Relaxed surfaces of BaZnCO3F2 (P63/m)

Miller indices refer to the conventional cell with roughly a = 4.9 Å, c = 9.9 Å. A slab's termination, or an adsorbate's site, needn't be the most stable one. Unless it was free, the lattice is the bulk crystal's, which may come from another functional.

A (0001) slab (4 Ba, 4 C, 8 F, 12 O and 4 Zn atoms), relaxed in r2SCAN with the first 16 atoms held:
32
Lattice="4.8524 0 0 -2.4262 4.2023 0 0 0 33.4281" pbc="T T F"
O 1.581 0.436 12.808
O 3.685 1.151 12.808
C 2.426 1.401 12.808
O 2.013 2.615 12.808
Zn 0 2.802 12.808
F 0 2.802 14.812
Ba 0 0 15.262
F 2.426 1.401 15.712
Zn 2.426 1.401 17.716
O 0.413 1.587 17.716
C 0 2.802 17.716
O -1.258 3.051 17.716
O 0.845 3.767 17.716
F 2.426 1.401 19.72
Ba 0 0 20.17
F 0 2.802 20.62
O 0.513 1.625 7.871
C 0 2.802 7.869
O -1.275 2.946 7.871
O 0.763 3.834 7.871
Zn 2.426 1.401 8.036
F 2.426 1.401 10.021
Ba 0 0 10.357
F 0 2.802 10.799
O 1.576 0.439 22.623
O 3.684 1.145 22.623
C 2.426 1.401 22.628
O 2.019 2.617 22.623
Zn 0 2.802 22.624
F 0 2.802 24.614
Ba 0 0 25.029
F 2.426 1.401 25.548

A (10-12) slab (8 Ba, 8 C, 16 F, 24 O and 8 Zn atoms), relaxed in r2SCAN:
64
Lattice="4.8524 0 0 0 12.9225 0 0 0 29.0471" pbc="T T F"
F 2.482 12.116 8.22
O 0.753 8.354 8.652
O 3.548 7.625 9.036
F 2.455 4.738 9.079
C 4.829 7.538 9.184
Zn 2.6 0.623 9.396
O 4.652 0.938 9.374
Ba 2.433 9.994 9.752
Ba 0 3.751 9.855
O 0.417 6.557 9.953
Zn 2.394 6.462 10.079
C 0.055 0.122 10.321
F 2.384 2.322 10.268
O 1.244 12.747 10.669
O 3.93 12.465 10.95
F 4.826 9.738 11.038
O 3.245 5.326 11.644
F 2.374 7.973 11.582
F 4.826 2.288 12.146
O 1.148 4.845 12.201
C 2.414 4.703 12.385
Zn 4.843 11.216 12.351
O 2.009 11.023 12.56
Ba 4.848 7.437 12.851
Ba 2.41 1.019 12.992
O 2.827 3.91 13.311
Zn 4.832 3.817 13.491
C 2.445 10.227 13.461
O 3.711 10.077 13.622
F 4.838 12.695 13.69
O 1.618 9.584 14.203
F 2.428 6.847 14.278
O 0.808 2.596 14.844
F 4.851 5.332 14.769
O 3.567 2.103 15.425
F 2.44 12.407 15.358
C 4.833 1.953 15.586
Zn 2.446 8.363 15.556
O 4.451 8.27 15.736
Ba 0.016 11.161 16.055
Ba 2.43 4.742 16.196
O 0.417 1.156 16.488
Zn 2.436 0.964 16.696
C 0.012 7.477 16.662
O 1.279 7.335 16.846
F 2.452 9.891 16.901
O 4.033 6.854 17.403
F 0.052 4.207 17.466
F 2.453 2.442 18.009
O 3.348 12.637 18.097
O 1.182 12.355 18.379
C 2.371 12.057 18.726
F 0.042 9.858 18.779
Zn 0.032 5.717 18.968
O 2.01 5.623 19.094
Ba 2.426 8.429 19.192
Ba 4.846 2.186 19.295
O 2.626 11.241 19.673
Zn 4.679 11.557 19.652
C 2.449 4.641 19.863
O 3.731 4.555 20.011
F 4.824 7.441 19.968
O 1.673 3.825 20.395
F 4.796 0.064 20.827

A (11-24) slab (14 Ba, 14 C, 28 F, 42 O and 14 Zn atoms), relaxed in r2SCAN with the first 46 atoms held:
112
Lattice="8.4045 0 0 0 13.8035 0 0 0 28.9699" pbc="T T F"
O 0.436 7.614 12.159
F 5.603 3.249 12.443
F 2.802 10.151 12.443
O 2.615 7.31 12.466
Zn 1.401 0.118 12.76
C 7.004 0.118 12.76
Ba 0 3.569 12.76
C 1.401 7.02 12.76
Zn 7.004 7.02 12.76
Ba 0 10.471 12.76
F 2.802 3.889 13.076
F 5.603 10.791 13.076
O 5.789 13.631 13.054
O 7.969 13.327 13.361
O 3.051 13.101 13.59
O 1.151 6.135 13.655
O 4.638 5.908 13.884
F 1.401 1.543 14.169
O 6.818 5.605 14.191
F 7.004 8.445 14.169
Ba 4.202 1.863 14.485
Zn 2.802 5.314 14.485
C 5.603 5.314 14.485
Ba 4.202 8.765 14.485
C 2.802 12.216 14.485
Zn 5.603 12.216 14.485
F 7.004 2.183 14.801
F 1.401 9.085 14.801
O 1.587 11.925 14.779
O 3.767 11.622 15.086
O 7.253 11.395 15.315
O 5.354 4.429 15.38
O 0.436 4.203 15.609
O 2.615 3.899 15.916
F 2.802 6.739 15.894
F 5.603 13.641 15.894
Ba 0 0.157 16.21
C 1.401 3.608 16.21
Zn 7.004 3.608 16.21
Ba 0 7.059 16.21
Zn 1.401 10.51 16.21
C 7.004 10.51 16.21
F 2.802 0.477 16.527
F 5.603 7.379 16.527
O 5.789 10.219 16.504
O 7.969 9.916 16.811
F 1.095 1.809 8.147
F 7.305 8.675 8.106
O 7.646 4.473 8.636
O 0.537 11.221 8.682
O 2.704 11.121 9.23
Zn 7.424 10.109 9.311
C 1.546 10.681 9.298
Zn 1.173 3.21 9.405
C 7.022 3.669 9.385
Ba 0.151 6.87 9.427
Ba 8.272 13.772 9.426
O 5.754 3.6 9.538
F 5.715 0.361 9.689
F 2.768 7.149 9.761
O 1.24 9.618 10.042
O 3.025 2.763 10.124
O 7.725 2.802 10.089
F 6.827 11.647 10.406
O 4.719 9.363 10.465
F 1.385 4.805 10.575
Zn 5.648 1.964 10.849
O 6.877 8.92 10.843
Zn 2.851 8.772 10.931
C 2.844 1.842 10.986
Ba 4.143 5.206 11.104
C 5.626 8.71 11.071
Ba 4.278 12.143 11.074
O 1.629 1.488 11.285
F 7.001 5.647 11.306
F 1.295 12.506 11.351
O 3.832 1.262 11.556
O 7.255 1.002 11.879
O 5.317 7.801 11.934
O 3.088 9.729 17.035
O 1.15 2.725 17.091
O 4.573 2.465 17.414
F 7.11 5.024 17.619
O 6.776 2.239 17.685
F 1.403 11.882 17.664
Ba 4.126 5.387 17.895
C 2.778 8.82 17.899
Ba 4.261 12.324 17.866
C 5.561 1.884 17.984
Zn 5.553 8.758 18.039
Zn 2.756 1.763 18.121
O 1.527 8.61 18.127
F 7.02 12.725 18.395
O 3.685 8.167 18.505
F 1.577 5.883 18.564
O 5.38 0.963 18.846
O 0.68 0.925 18.881
O 7.165 7.912 18.928
F 5.636 10.381 19.209
F 2.69 3.365 19.281
O 2.651 0.126 19.432
Ba 0.132 3.758 19.544
Ba 8.253 10.66 19.543
C 1.382 0.057 19.585
Zn 7.232 0.516 19.565
O 5.701 6.409 19.74
C 6.858 6.849 19.672
Zn 0.981 7.421 19.659
O 7.868 6.309 20.288
O 0.759 13.057 20.334
F 7.309 1.918 20.823
F 1.099 8.855 20.864

A (11-20) slab (10 Ba, 10 C, 20 F, 30 O and 10 Zn atoms), relaxed in r2SCAN:
80
Lattice="8.4045 0 0 0 9.8161 0 0 0 28.0216" pbc="T T F"
O 3.348 7.362 8.039
O 4.707 2.454 8.272
F 2.072 0.817 8.672
F 2.072 4.091 8.672
O 6.887 2.454 8.763
Zn 2.941 2.454 9.011
C 5.664 2.454 9.104
C 2.672 7.362 9.091
F 5.512 5.494 9.243
O 1.386 7.362 9.205
Zn 5.13 7.362 9.179
F 5.512 9.231 9.243
Ba 8.205 0.014 9.327
Ba 8.205 4.894 9.327
O 3.337 7.362 10.248
O 7.149 7.362 10.247
O 5.363 2.454 10.396
O 0.42 2.454 10.74
O 2.625 2.454 11.076
Zn 1.48 7.362 11.415
C 1.428 2.454 11.536
Zn 6.971 2.454 11.54
F 1.422 5.354 11.481
C 6.992 7.362 11.514
F 1.422 9.37 11.481
Ba 4.21 0.015 11.63
F 6.992 0.414 11.637
F 6.992 4.494 11.637
Ba 4.21 4.893 11.63
O 5.793 7.362 12.002
O 8.004 7.362 12.311
O 1.22 2.454 12.808
O 3.019 7.362 12.802
O 4.645 2.454 13.133
O 6.836 2.454 13.54
Ba 0 0 14.011
F 2.811 0.436 14.006
Zn 2.819 2.454 14.022
C 5.626 2.454 13.971
F 2.811 4.472 14.006
Ba 0 4.908 14.011
F 5.593 5.344 14.016
Zn 5.585 7.362 14
F 5.593 9.38 14.016
C 2.779 7.362 14.051
O 1.569 7.362 14.482
O 3.76 7.362 14.889
O 5.386 2.454 15.22
O 7.185 7.362 15.214
O 0.401 2.454 15.711
O 2.612 2.454 16.019
Ba 4.194 4.923 16.392
F 1.412 5.322 16.385
F 1.412 9.402 16.385
Ba 4.194 9.802 16.392
F 6.982 0.446 16.541
C 1.413 2.454 16.508
F 6.982 4.462 16.541
Zn 1.434 7.362 16.481
C 6.976 7.362 16.486
Zn 6.925 2.454 16.606
O 5.78 7.362 16.946
O 7.985 7.362 17.282
O 3.042 7.362 17.626
O 1.255 2.454 17.774
O 5.067 2.454 17.774
Ba 0.2 4.922 18.694
Ba 0.2 9.802 18.694
F 2.893 0.585 18.779
Zn 3.274 2.454 18.842
O 7.019 2.454 18.817
F 2.893 4.323 18.779
C 5.733 2.454 18.931
C 2.741 7.362 18.918
Zn 5.463 7.362 19.011
F 6.333 5.725 19.35
O 1.517 7.362 19.259
F 6.333 8.999 19.35
O 3.698 7.362 19.75
O 5.057 2.454 19.982
